Relaxed structures from a DFT study of La on Al's site in a stack of amorphous Al2O3 between TiN(001) electrodes with 5.2 more O per nm²

They can include metastable forms and reference structures, such as a clean host or a free molecule. Learned potentials proposed many of the starting structures, and made any amorphous part.

A periodic cell (Al67LaN65O114Ti65), relaxed in r2SCAN:
312
Lattice="10.79 0 0 0 10.79 0 0.1492 -0.0123 27.499" pbc="T T T"
Ti 6.336 5.895 0.009
N 0.982 0.526 0.141
N 9.314 2.165 0.148
Ti 8.833 4.131 0.055
N 0.183 4.606 0.135
Ti 2.33 5.02 0.102
N 4.335 5.447 0.121
N 8.492 6.344 0.136
Ti 10.638 6.845 0.111
Ti 8.065 8.478 0.082
N 5.157 1.306 0.162
N 2.681 2.966 0.163
N 6.811 3.806 0.161
N 5.954 7.944 0.207
N 10.134 8.833 0.183
N 3.51 9.605 0.223
N 7.632 10.451 0.151
N 1.849 7.145 0.255
N 9.716 0.092 2.206
Ti 0.99 0.524 2.24
N 3.081 0.906 2.218
Ti 5.153 1.332 2.225
N 7.223 1.738 2.211
Ti 9.308 2.123 2.232
N 0.594 2.566 2.191
Ti 2.697 2.959 2.242
N 4.739 3.389 2.244
Ti 6.777 3.782 2.235
N 8.883 4.224 2.155
Ti 0.186 4.599 2.215
N 2.257 5.048 2.207
N 6.396 5.886 2.179
Ti 8.46 6.317 2.211
N 10.553 6.728 2.204
N 3.911 7.543 2.239
Ti 5.936 7.97 2.238
N 8.051 8.394 2.186
N 1.423 9.228 2.23
N 5.565 10.043 2.22
Ti 7.634 10.478 2.245
Ti 4.34 5.454 2.262
Ti 1.875 7.155 2.272
Ti 10.14 8.856 2.267
Ti 3.499 9.633 2.25
Ti 9.713 0.09 4.34
N 0.999 0.498 4.336
N 5.154 1.322 4.338
Ti 7.226 1.74 4.349
N 9.301 2.155 4.334
N 2.662 2.983 4.342
N 6.808 3.813 4.345
Ti 8.884 4.235 4.325
N 0.17 4.647 4.331
Ti 2.243 5.059 4.329
Ti 6.397 5.882 4.331
N 8.47 6.308 4.328
Ti 10.541 6.722 4.31
N 5.98 7.965 4.344
Ti 8.056 8.383 4.31
Ti 1.411 9.212 4.344
N 3.49 9.623 4.347
N 7.642 10.46 4.345
Ti 3.08 0.905 4.361
Ti 0.587 2.573 4.352
Ti 4.74 3.394 4.378
N 4.321 5.471 4.362
N 1.829 7.137 4.36
Ti 3.902 7.55 4.38
N 10.129 8.803 4.356
Ti 5.567 10.042 4.358
Ti 0.988 0.482 6.44
Ti 5.16 1.312 6.436
Ti 9.31 2.14 6.444
Ti 2.645 2.984 6.437
Ti 0.159 4.668 6.431
Ti 8.488 6.343 6.434
Ti 6.006 7.976 6.433
Ti 3.484 9.618 6.433
Ti 7.657 10.448 6.443
N 9.716 0.081 6.467
N 3.072 0.906 6.486
N 7.231 1.735 6.484
N 0.583 2.579 6.489
N 4.73 3.397 6.508
Ti 6.815 3.814 6.462
N 8.886 4.238 6.485
N 2.232 5.063 6.491
Ti 4.309 5.482 6.476
N 6.4 5.894 6.486
N 10.529 6.728 6.456
Ti 1.78 7.141 6.465
N 3.904 7.551 6.504
N 8.054 8.39 6.48
Ti 10.112 8.799 6.47
N 1.404 9.211 6.475
N 5.569 10.037 6.485
N 1.027 0.503 8.485
N 5.141 1.319 8.499
N 9.314 2.167 8.487
N 2.654 2.971 8.509
N 6.814 3.797 8.515
N 4.322 5.488 8.528
N 8.446 6.341 8.507
N 1.787 7.131 8.486
N 6.002 7.97 8.518
N 10.094 8.806 8.529
N 3.494 9.615 8.501
N 7.646 10.459 8.537
N 0.142 4.677 8.57
Ti 3.063 0.873 8.684
Ti 7.232 1.69 8.744
Ti 0.617 2.56 8.726
Ti 4.671 3.332 8.665
Ti 8.91 4.22 8.654
Ti 2.163 5.103 8.744
Ti 6.463 5.944 8.699
Ti 3.919 7.598 8.657
Ti 5.557 10.038 8.745
Ti 1.406 9.194 8.802
Ti 9.761 0.103 8.86
Ti 8.008 8.447 8.889
Ti 10.441 6.771 8.967
O 9.976 0.192 10.534
O 7.158 1.907 10.524
O 4.83 3.602 10.53
O 8.64 4.137 10.537
O 2.502 5.189 10.508
O 6.286 5.589 10.5
O 3.92 7.332 10.524
O 1.563 9.016 10.505
O 3.111 0.893 10.566
O 0.613 2.618 10.599
O 5.553 9.991 10.558
O 10.129 6.918 10.68
Al 6.774 3.776 10.847
Al 4.405 5.553 10.768
O 7.879 8.547 10.781
Al 10.019 3.465 11.461
Al 2.633 8.122 11.552
Al 4.391 0.137 11.701
Al 2.062 1.876 11.699
Al 9.246 7.988 11.805
Al 6.829 9.641 11.991
Al 10.075 0.136 12.348
O 2.63 3.424 12.279
Al 1.869 5.048 12.254
O 3.598 9.396 12.325
Al 7.302 1.495 12.393
O 9.123 2.259 12.385
O 0.122 4.611 12.413
O 8.241 10.683 12.393
O 6.371 3.131 12.512
O 4.447 5.275 12.505
O 1.943 6.839 12.51
O 10.419 9.143 12.482
O 5.932 0.31 12.642
Al 4.487 3.371 12.621
O 1.022 0.867 12.672
O 3.937 1.507 12.803
O 6.053 8.52 13.221
O 8.607 7.791 13.454
Al 4.399 8.753 13.765
Al 9.309 2.504 14.141
Al 10.404 8.389 14.1
O 9.995 0.651 14.192
O 1.868 4.996 14.22
O 8.947 4.276 14.262
Al 10.739 4.719 14.303
Al 4.762 5.621 14.316
O 4.349 3.812 14.423
O 10.698 6.608 14.389
Al 1.922 6.882 14.416
O 3.794 7.208 14.354
O 1.441 8.651 14.406
Al 4.061 1.014 14.545
Al 0.927 1.227 14.476
O 6.502 6.094 14.458
Al 7.15 7.876 14.523
O 0.213 2.89 14.573
O 7.82 1.649 14.682
O 2.56 1.873 14.799
O 3.84 10.041 14.894
Al 2.669 3.591 14.966
Al 7.803 5.172 15.236
O 7.3 9.765 15.206
Al 8.746 10.76 15.224
O 9.804 9.205 15.551
Al 2.268 9.532 15.642
O 5.157 1.486 15.837
O 1.288 0.148 15.912
Al 6.713 2.269 15.873
O 8.595 6.507 16.115
O 7.015 3.942 16.209
Al 10.442 6.569 16.22
O 1.506 6.784 16.189
O 4.338 5.564 16.262
O 6.182 7.912 16.276
O 10.597 4.815 16.354
O 2.306 3.671 16.726
Al 6.761 9.497 16.842
O 9.042 0.459 16.927
Al 5.342 6.65 17.128
O 2.67 8.81 17.237
Al 9.848 9.499 17.314
O 0.122 2.088 17.447
Al 0.655 3.75 17.409
Al 3.585 4.571 17.524
Al 1.389 0.831 17.592
O 6.853 1.907 17.64
O 10.507 7.696 17.694
O 3.221 0.94 17.817
Al 5.054 1.403 17.757
Al 1.686 7.318 17.821
O 5.466 10.207 17.823
O 8.136 9.186 17.901
Al 6.812 3.769 18.104
O 6.418 5.614 18.06
Al 9.238 1.742 18.157
O 4.759 3.358 18.154
Al 4.031 9.216 18.231
O 0.417 10.221 18.217
O 8.741 3.507 18.407
O 2.552 5.742 18.386
La 8.097 7.033 18.421
O 4.714 7.584 18.52
O 0.484 3.887 19.24
Al 3.251 1.082 19.627
O 1.47 1.198 19.61
O 1.515 7.504 19.629
O 5.08 1.188 19.662
Al 9.614 4.332 19.713
O 9.653 6.083 19.778
O 3.666 9.944 19.805
O 6.603 3.751 19.881
Al 0.365 10.605 19.934
O 9.553 1.068 19.957
O 4.346 5.309 20.116
Al 2.729 6.168 20.149
Al 4.834 3.534 20.186
Al 5.18 6.896 20.196
Al 10.678 7.492 20.218
O 9.933 9.164 20.233
O 3.211 2.763 20.342
Al 5.639 10.326 20.253
O 6.273 8.518 20.371
Al 1.553 3.275 20.553
O 3.685 7.527 21.093
O 7.122 0.17 21.203
O 1.799 5.024 21.176
O 6.667 6.199 21.181
Al 8.749 10.175 21.194
O 8.905 3.739 21.255
O 1.48 9.98 21.296
Al 6.981 4.313 21.51
Al 3.25 9.244 21.496
Al 9.662 2.09 21.707
O 0.564 2.638 21.887
O 10.798 6.946 21.912
Al 6.958 7.808 21.866
O 4.865 10.096 21.906
O 5.432 3.414 21.971
O 8.465 8.638 22.206
O 9.858 0.3 22.297
Al 1.042 5.684 22.582
Al 5.988 0.405 22.697
Al 0.671 10.451 22.817
Al 9.766 7.772 23.065
O 7.343 4.623 23.261
O 4.677 1.365 23.447
O 9.057 2.441 23.45
O 2.895 9.495 23.359
Al 4.515 3.319 23.54
O 2.766 3.556 23.509
O 6.379 7.689 23.54
O 1.593 0.96 23.592
Al 1.238 2.751 23.65
O 2.078 6.687 23.618
O 0.222 8.912 23.61
Al 9.033 4.308 23.736
O 0.161 4.54 23.66
O 4.729 5.252 23.811
O 8.993 6.395 23.81
O 7.303 10.626 23.808
Al 3.256 0.396 23.993
Al 6.325 5.899 24.007
Al 1.842 8.344 24.214
Al 8.512 1.064 24.466
Al 3.296 5.821 24.602
Al 6.941 9.024 24.642
O 4.881 3.294 25.42
O 9.706 0.235 25.473
O 0.71 2.872 25.487
O 3.855 7.256 25.54
O 7.435 1.81 25.629
O 9.217 4.494 25.582
Al 0.361 4.75 25.558
Al 8.747 6.445 25.589
O 8.23 8.275 25.621
O 5.668 9.695 25.624
O 3.271 0.717 25.687
O 2.164 5.082 25.735
O 6.918 5.972 25.657
O 10.642 6.542 25.776
O 1.679 9.052 25.763
Ti 4.9 3.344 27.126
Ti 9.868 0.09 27.228
Ti 0.769 2.5 27.306
Ti 4.015 7.528 27.28
Ti 3.253 0.891 27.394
Ti 7.34 1.704 27.357
Ti 5.661 9.986 27.36
Ti 1.584 9.244 27.471

A periodic cell (Al67LaN65O114Ti65), relaxed in r2SCAN:
312
Lattice="10.79 0 0 0 10.79 0 0.1492 -0.0123 27.499" pbc="T T T"
N 6.813 3.808 0.147
Ti 8.837 4.131 0.055
N 0.194 4.612 0.132
Ti 2.338 5.024 0.093
N 4.342 5.451 0.103
N 8.486 6.33 0.129
Ti 10.65 6.846 0.101
Ti 8.073 8.471 0.089
N 7.64 10.45 0.142
N 0.995 0.525 0.158
N 5.168 1.31 0.153
N 9.319 2.167 0.153
N 2.688 2.972 0.164
N 1.852 7.159 0.239
N 5.965 7.943 0.189
N 10.155 8.829 0.176
N 3.52 9.604 0.225
N 9.723 0.092 2.199
Ti 1 0.521 2.24
N 3.09 0.909 2.216
Ti 5.165 1.336 2.224
N 7.23 1.74 2.202
Ti 9.312 2.128 2.231
N 0.601 2.57 2.187
Ti 2.705 2.966 2.243
N 4.746 3.393 2.236
Ti 6.782 3.79 2.228
N 8.889 4.226 2.154
Ti 0.193 4.607 2.211
N 2.265 5.054 2.2
N 6.401 5.886 2.168
Ti 8.456 6.311 2.203
N 10.56 6.729 2.194
N 3.92 7.544 2.228
Ti 5.946 7.965 2.228
N 8.06 8.393 2.181
N 1.431 9.229 2.224
Ti 3.507 9.632 2.248
N 5.574 10.043 2.213
Ti 7.64 10.478 2.24
Ti 4.352 5.457 2.253
Ti 1.881 7.161 2.265
Ti 10.155 8.851 2.263
Ti 9.72 0.092 4.333
N 1.006 0.5 4.335
N 5.162 1.325 4.334
Ti 7.233 1.743 4.342
N 9.308 2.157 4.332
Ti 0.594 2.577 4.346
N 2.669 2.987 4.339
N 6.814 3.816 4.338
Ti 8.89 4.238 4.32
N 0.177 4.65 4.328
Ti 2.25 5.063 4.324
Ti 6.404 5.885 4.331
N 8.476 6.31 4.322
Ti 10.547 6.724 4.303
N 5.987 7.966 4.337
Ti 8.063 8.384 4.302
Ti 1.42 9.214 4.341
N 3.498 9.626 4.343
N 7.649 10.462 4.34
Ti 3.088 0.908 4.356
Ti 4.748 3.398 4.371
N 4.329 5.473 4.354
N 1.836 7.139 4.353
Ti 3.91 7.551 4.372
N 10.136 8.805 4.351
Ti 5.576 10.043 4.352
Ti 0.994 0.487 6.437
Ti 5.168 1.315 6.432
Ti 9.317 2.144 6.442
Ti 2.651 2.987 6.433
Ti 0.167 4.67 6.427
Ti 8.495 6.345 6.431
Ti 6.015 7.979 6.428
Ti 3.492 9.621 6.428
Ti 7.664 10.452 6.439
N 9.723 0.084 6.462
N 3.08 0.909 6.481
N 7.238 1.738 6.479
N 0.589 2.583 6.484
N 4.737 3.401 6.503
Ti 6.822 3.816 6.458
N 8.893 4.241 6.482
N 2.238 5.066 6.485
Ti 4.315 5.485 6.47
N 6.407 5.897 6.481
N 10.536 6.731 6.45
Ti 1.787 7.144 6.46
N 3.911 7.555 6.498
N 8.061 8.392 6.472
Ti 10.118 8.801 6.466
N 1.411 9.214 6.47
N 5.577 10.04 6.48
N 1.033 0.507 8.481
N 5.149 1.323 8.494
N 9.321 2.171 8.486
N 2.66 2.975 8.505
N 6.82 3.798 8.509
N 4.327 5.492 8.524
N 8.453 6.344 8.503
N 1.795 7.135 8.48
N 6.009 7.974 8.514
N 10.1 8.809 8.524
N 3.502 9.619 8.496
N 7.653 10.462 8.533
N 0.149 4.679 8.565
Ti 3.069 0.877 8.681
Ti 0.624 2.565 8.738
Ti 4.679 3.337 8.665
Ti 8.916 4.222 8.656
Ti 2.172 5.107 8.744
Ti 6.47 5.947 8.694
Ti 3.925 7.602 8.657
Ti 5.565 10.042 8.741
Ti 7.238 1.695 8.752
Ti 1.413 9.198 8.798
Ti 9.767 0.107 8.858
Ti 8.016 8.451 8.893
Ti 10.448 6.774 8.962
O 9.981 0.196 10.533
O 7.161 1.912 10.528
O 4.833 3.609 10.526
O 8.645 4.139 10.535
O 2.502 5.194 10.507
O 6.293 5.592 10.494
O 3.921 7.338 10.52
O 1.569 9.02 10.499
O 3.115 0.893 10.556
O 0.62 2.628 10.602
O 5.57 10.003 10.555
O 10.138 6.923 10.673
Al 4.41 5.562 10.767
O 7.892 8.554 10.777
Al 6.779 3.78 10.854
Al 10.021 3.469 11.469
Al 2.634 8.128 11.556
Al 4.401 0.137 11.69
Al 2.093 1.877 11.718
Al 9.257 7.989 11.806
Al 6.837 9.646 11.997
Al 10.082 0.138 12.348
O 2.629 3.443 12.29
Al 1.855 5.061 12.255
O 3.608 9.401 12.316
Al 7.304 1.502 12.417
O 9.123 2.27 12.396
O 0.112 4.621 12.421
O 8.246 10.692 12.391
O 6.368 3.136 12.516
O 4.466 5.287 12.5
O 1.933 6.848 12.508
O 10.431 9.145 12.481
Al 4.491 3.396 12.627
O 5.928 0.313 12.656
O 1.028 0.87 12.666
O 3.927 1.518 12.774
O 6.061 8.506 13.198
O 8.62 7.785 13.447
Al 4.415 8.753 13.757
Al 10.427 8.383 14.099
O 10.002 0.656 14.194
Al 9.317 2.509 14.153
O 1.86 5.009 14.22
O 8.948 4.276 14.297
Al 10.734 4.73 14.321
Al 4.781 5.642 14.321
O 3.795 7.212 14.336
O 4.338 3.843 14.425
O 6.526 6.086 14.443
O 10.698 6.612 14.415
Al 1.927 6.885 14.427
O 1.466 8.653 14.416
Al 4.067 1.01 14.515
Al 0.939 1.217 14.472
Al 7.158 7.866 14.513
O 0.229 2.891 14.576
O 7.82 1.656 14.679
O 2.569 1.874 14.778
Al 2.654 3.592 14.938
O 3.859 10.043 14.88
O 7.312 9.754 15.16
Al 8.755 10.744 15.218
Al 7.811 5.187 15.28
O 9.831 9.206 15.535
Al 2.315 9.508 15.667
O 5.142 1.545 15.79
O 1.335 0.137 15.897
Al 6.715 2.292 15.869
O 7.005 3.958 16.24
O 8.581 6.513 16.171
O 1.517 6.805 16.202
O 6.137 7.92 16.225
O 4.366 5.615 16.265
Al 10.414 6.57 16.256
O 10.606 4.815 16.356
O 2.309 3.682 16.71
Al 6.732 9.495 16.787
O 9.036 0.441 16.917
Al 5.355 6.697 17.166
O 2.736 8.827 17.303
Al 9.851 9.441 17.297
O 0.142 2.063 17.427
Al 0.654 3.733 17.393
Al 3.601 4.585 17.473
Al 1.41 0.814 17.565
O 6.804 1.905 17.634
O 5.412 10.284 17.645
Al 5.048 1.368 17.689
O 10.523 7.677 17.719
O 3.232 0.937 17.842
Al 1.705 7.35 17.825
O 8.137 9.124 17.778
Al 9.276 1.684 18.145
Al 6.768 3.761 18.134
O 6.391 5.625 18.118
O 4.756 3.411 18.17
O 0.439 10.199 18.164
Al 4.079 9.352 18.334
O 8.711 3.407 18.414
O 2.632 5.778 18.378
La 8.015 7.102 18.615
O 4.852 7.731 18.597
O 0.46 3.854 19.219
Al 3.252 1.088 19.647
O 1.459 1.186 19.611
O 5.095 1.269 19.657
Al 9.567 4.236 19.713
O 1.509 7.456 19.651
O 9.627 5.98 19.791
O 9.576 0.91 19.94
O 3.553 10.034 19.926
Al 0.389 10.558 19.872
O 6.572 3.714 19.957
Al 2.665 6.108 20.15
Al 4.779 3.593 20.207
O 4.314 5.327 20.21
Al 5.039 6.897 20.191
Al 10.675 7.353 20.226
O 10.039 9.019 20.153
O 3.178 2.774 20.3
O 7.331 9.886 20.366
Al 1.506 3.203 20.526
Al 6.189 0.362 20.638
O 6.58 7.254 20.792
O 3.601 7.546 21.073
Al 8.912 10.023 21.053
O 8.904 3.492 21.2
O 1.75 4.973 21.162
O 1.345 9.962 21.322
Al 2.976 9.174 21.38
Al 7.009 3.394 21.646
Al 9.673 1.978 21.759
O 6.995 1.492 21.854
O 0.567 2.568 21.888
O 10.779 6.871 21.941
Al 6.758 8.595 21.877
O 5.224 3.386 21.992
O 5.568 10.051 22.036
O 9.791 0.244 22.311
O 8.515 8.712 22.282
Al 1.069 5.636 22.607
Al 0.566 10.414 22.863
Al 6.059 0.586 23.148
O 7.343 4.498 23.106
Al 9.716 7.714 23.069
O 2.953 9.489 23.24
O 4.531 1.333 23.513
O 9.208 2.439 23.537
O 2.671 3.581 23.516
O 6.407 7.756 23.508
O 1.502 0.909 23.64
Al 4.403 3.368 23.566
O 2.121 6.68 23.591
O 0.237 8.838 23.615
Al 1.161 2.729 23.661
Al 9.028 4.31 23.747
O 0.145 4.533 23.671
O 4.763 5.284 23.803
Al 6.416 5.921 23.846
O 8.914 6.323 23.809
Al 3.15 0.354 24.038
O 7.428 10.596 23.969
Al 1.89 8.334 24.186
Al 8.626 1.062 24.528
Al 3.344 5.866 24.617
Al 6.966 8.98 24.699
O 4.841 3.293 25.409
O 9.809 0.229 25.517
O 0.714 2.877 25.51
O 3.846 7.315 25.537
O 7.457 1.826 25.606
O 9.212 4.482 25.596
Al 0.375 4.748 25.562
O 6.903 5.944 25.585
Al 8.74 6.413 25.599
O 8.262 8.234 25.644
O 5.666 9.719 25.617
O 3.229 0.696 25.72
O 2.185 5.107 25.727
O 1.739 9.107 25.712
O 10.635 6.533 25.759
Ti 4.898 3.343 27.121
Ti 9.893 0.084 27.277
Ti 7.35 1.708 27.345
Ti 0.777 2.504 27.324
Ti 4.025 7.542 27.288
Ti 3.257 0.896 27.421
Ti 6.488 5.874 27.438
Ti 1.6 9.243 27.436
Ti 5.671 9.995 27.359

A periodic cell (Al67LaN65O114Ti65), relaxed in r2SCAN:
312
Lattice="10.79 0 0 0 10.79 0 0.1492 -0.0123 27.499" pbc="T T T"
N 0.975 0.531 0.133
N 9.304 2.163 0.143
Ti 8.819 4.123 0.051
N 0.169 4.608 0.141
Ti 2.318 5.028 0.095
N 4.314 5.479 0.074
N 8.48 6.344 0.131
Ti 10.627 6.846 0.101
Ti 8.069 8.482 0.068
N 7.623 10.449 0.144
N 5.154 1.305 0.168
N 2.675 2.968 0.164
N 6.802 3.804 0.157
N 1.843 7.155 0.231
N 5.931 7.938 0.186
N 10.129 8.837 0.17
N 3.502 9.595 0.212
N 9.705 0.095 2.201
Ti 0.98 0.524 2.235
N 3.07 0.908 2.213
Ti 5.144 1.332 2.219
N 7.212 1.74 2.208
Ti 9.295 2.124 2.229
N 0.583 2.57 2.189
Ti 2.687 2.966 2.237
N 4.726 3.397 2.232
Ti 6.763 3.789 2.224
N 8.87 4.227 2.152
Ti 0.173 4.605 2.208
N 2.245 5.056 2.201
N 6.381 5.891 2.168
Ti 8.441 6.321 2.201
N 10.542 6.733 2.195
N 3.897 7.548 2.246
Ti 5.915 7.968 2.22
N 8.039 8.396 2.178
N 1.411 9.232 2.224
Ti 3.485 9.625 2.234
N 5.553 10.043 2.212
Ti 7.625 10.479 2.238
Ti 4.327 5.473 2.253
Ti 1.869 7.164 2.263
Ti 10.134 8.86 2.261
Ti 9.7 0.094 4.335
N 0.986 0.503 4.331
N 5.14 1.328 4.333
Ti 7.211 1.745 4.346
N 9.287 2.16 4.328
Ti 0.575 2.58 4.348
N 2.649 2.989 4.337
N 6.794 3.82 4.335
Ti 8.87 4.242 4.321
N 0.157 4.653 4.326
Ti 2.229 5.066 4.323
Ti 6.383 5.889 4.324
N 8.455 6.314 4.32
Ti 10.527 6.729 4.303
N 5.966 7.97 4.334
Ti 8.042 8.389 4.304
N 10.116 8.809 4.349
Ti 1.399 9.217 4.34
N 3.476 9.629 4.34
N 7.628 10.465 4.338
Ti 3.069 0.909 4.355
Ti 4.726 3.401 4.369
N 4.307 5.478 4.351
N 1.816 7.143 4.352
Ti 3.887 7.559 4.379
Ti 5.554 10.046 4.35
Ti 0.974 0.489 6.436
Ti 5.141 1.319 6.431
Ti 9.298 2.147 6.437
Ti 2.631 2.991 6.432
Ti 0.144 4.677 6.426
Ti 8.473 6.351 6.428
Ti 5.991 7.984 6.427
Ti 3.472 9.628 6.431
Ti 7.641 10.454 6.436
N 9.702 0.089 6.463
N 3.057 0.914 6.484
N 7.215 1.743 6.482
N 0.568 2.587 6.487
N 4.715 3.405 6.501
Ti 6.798 3.826 6.454
N 8.871 4.246 6.48
N 2.217 5.071 6.487
Ti 4.294 5.488 6.468
N 6.385 5.903 6.478
N 10.514 6.736 6.452
Ti 1.765 7.148 6.46
N 3.889 7.559 6.5
N 8.039 8.398 6.477
Ti 10.098 8.809 6.465
N 1.39 9.218 6.472
N 5.554 10.045 6.479
N 1.011 0.512 8.484
N 5.123 1.328 8.496
N 9.297 2.176 8.481
N 2.638 2.98 8.508
N 6.794 3.811 8.506
N 4.306 5.494 8.518
N 8.43 6.349 8.501
N 1.773 7.137 8.483
N 5.986 7.98 8.512
N 10.078 8.818 8.526
N 3.481 9.626 8.499
N 7.629 10.471 8.532
Ti 8.892 4.23 8.646
N 0.127 4.686 8.568
Ti 3.907 7.602 8.646
Ti 3.049 0.884 8.684
Ti 7.215 1.701 8.711
Ti 0.6 2.571 8.712
Ti 4.655 3.348 8.663
Ti 2.151 5.112 8.743
Ti 6.447 5.951 8.691
Ti 1.392 9.204 8.793
Ti 5.54 10.049 8.754
Ti 9.744 0.117 8.862
Ti 7.989 8.46 8.874
Ti 10.425 6.779 8.956
O 9.948 0.225 10.54
O 7.138 1.934 10.504
O 4.812 3.619 10.534
O 8.616 4.141 10.532
O 2.492 5.191 10.512
O 6.272 5.602 10.497
O 3.913 7.332 10.518
O 1.556 9.029 10.496
O 3.089 0.915 10.578
O 0.589 2.625 10.601
O 5.537 10.003 10.562
O 10.112 6.931 10.669
Al 6.749 3.793 10.847
Al 4.396 5.562 10.786
O 7.855 8.574 10.772
Al 9.988 3.467 11.455
Al 2.629 8.128 11.533
Al 4.368 0.16 11.707
Al 2.018 1.895 11.69
Al 9.228 8.015 11.774
Al 6.819 9.647 12.014
Al 1.835 5.065 12.244
Al 7.279 1.508 12.312
O 2.591 3.433 12.311
O 3.605 9.391 12.306
Al 10.047 0.159 12.357
O 9.098 2.272 12.414
O 0.084 4.628 12.394
O 10.421 9.168 12.437
O 8.222 10.708 12.407
O 6.354 3.135 12.523
O 4.456 5.288 12.526
O 1.935 6.858 12.505
O 5.918 0.337 12.627
Al 4.462 3.4 12.65
O 0.995 0.885 12.692
O 3.917 1.537 12.826
O 6.082 8.563 13.295
O 8.602 7.836 13.427
Al 4.405 8.752 13.748
Al 10.393 8.398 14.035
O 9.973 0.668 14.237
Al 9.305 2.527 14.171
O 1.817 5.011 14.19
O 8.926 4.302 14.269
Al 10.705 4.758 14.271
Al 4.768 5.646 14.372
O 10.69 6.636 14.357
Al 1.913 6.881 14.415
O 3.78 7.224 14.371
O 1.43 8.653 14.44
Al 0.887 1.212 14.497
O 4.256 3.851 14.451
O 6.508 6.132 14.472
Al 4.068 1.058 14.55
O 0.23 2.919 14.578
Al 7.207 7.891 14.611
O 3.823 10.084 14.818
O 7.912 1.686 14.884
O 2.512 1.803 14.896
Al 2.558 3.566 14.927
Al 8.723 -0.008 15.331
Al 7.823 5.244 15.263
O 7.272 9.822 15.337
O 9.783 9.233 15.453
Al 2.338 9.53 15.625
O 5.163 1.647 15.781
Al 6.727 2.386 15.92
O 1.165 0.032 16.026
O 8.578 6.685 16.026
Al 10.427 6.627 16.182
O 1.495 6.681 16.183
O 7.027 4.058 16.278
O 4.47 5.616 16.32
O 10.479 4.866 16.361
O 6.237 7.952 16.375
O 2.248 3.762 16.69
Al 6.407 9.679 16.848
Al 10.529 9.737 16.985
O 9.186 0.233 17.095
O 2.635 8.724 17.178
Al 5.437 6.678 17.275
O 4.889 10.334 17.308
O 10.875 2.12 17.431
Al 0.586 3.809 17.396
Al 3.612 4.574 17.464
O 10.571 7.913 17.531
O 6.909 1.905 17.62
Al 1.441 1.003 17.711
Al 5.016 1.447 17.693
O 3.163 1.293 17.85
Al 1.729 7.256 17.796
Al 9.202 1.706 18.218
O 4.841 3.452 18.159
Al 6.893 3.879 18.16
O 6.666 5.81 18.214
Al 3.912 9.217 18.245
La 8.145 7.612 18.296
O 8.755 3.493 18.432
O 2.677 5.768 18.383
O 0.68 10.304 18.355
O 7.067 9.738 18.507
O 4.764 7.679 18.601
O 0.477 3.971 19.221
O 5.18 1.001 19.497
O 9.521 6.225 19.621
O 1.462 7.422 19.59
Al 3.345 1.078 19.65
O 1.5 1.37 19.725
Al 9.586 4.446 19.678
O 3.374 10 19.695
O 6.648 3.762 19.921
O 9.651 1.145 19.993
Al 6.115 10.269 20.019
Al 0.426 10.695 20.033
Al 4.881 3.626 20.215
O 4.42 5.364 20.177
Al 2.781 6.183 20.153
Al 10.651 7.49 20.233
O 9.914 9.169 20.199
Al 5.268 6.929 20.301
O 3.334 2.755 20.386
Al 1.594 3.187 20.48
O 6.465 8.351 20.516
O 1.863 4.974 21.13
O 3.695 7.574 21.064
O 7.299 0.175 21.221
O 8.977 3.803 21.271
O 1.496 9.991 21.349
Al 8.85 10.098 21.333
Al 3.313 9.309 21.404
O 6.658 6.078 21.473
Al 7.05 4.257 21.577
O 4.961 10.13 21.619
Al 9.741 2.101 21.693
O 0.638 2.669 21.92
O 10.752 6.849 21.881
O 5.491 3.35 21.986
Al 7.138 7.682 21.988
O 9.979 0.271 22.327
O 8.597 8.605 22.344
Al 1.041 5.609 22.505
Al 6.006 0.37 22.57
Al 0.766 10.385 22.911
Al 9.907 7.711 23.165
O 3.056 9.482 23.341
O 4.715 1.312 23.411
O 9.101 2.398 23.427
O 7.372 4.48 23.358
O 2.103 6.578 23.517
O 1.68 0.959 23.616
Al 4.604 3.271 23.553
O 2.824 3.663 23.619
O 6.411 7.688 23.596
O 0.417 8.798 23.642
Al 1.297 2.749 23.666
Al 9.071 4.253 23.744
O 0.179 4.522 23.671
O 4.795 5.196 23.822
O 8.977 6.358 23.809
O 7.291 10.617 23.779
Al 6.379 5.863 23.948
Al 3.326 0.357 24.014
Al 2.169 8.212 24.282
Al 8.507 1.045 24.439
Al 3.222 5.541 24.446
Al 6.955 9.035 24.644
O 4.897 3.244 25.434
O 3.635 7.264 25.38
O 9.696 0.213 25.459
O 0.722 2.856 25.492
O 7.446 1.795 25.617
O 9.228 4.467 25.594
Al 0.344 4.742 25.563
O 6.911 5.96 25.644
Al 8.73 6.426 25.589
O 8.241 8.272 25.627
O 5.66 9.681 25.623
O 3.318 0.729 25.698
O 1.737 9.105 25.733
O 2.128 5.072 25.752
O 10.623 6.537 25.769
Ti 4.896 3.34 27.137
Ti 3.952 7.517 27.138
Ti 9.858 0.093 27.215
Ti 7.332 1.699 27.342
Ti 0.764 2.498 27.31
Ti 3.25 0.899 27.4
Ti 1.571 9.255 27.432
Ti 5.646 9.973 27.359
Ti 6.463 5.904 27.475
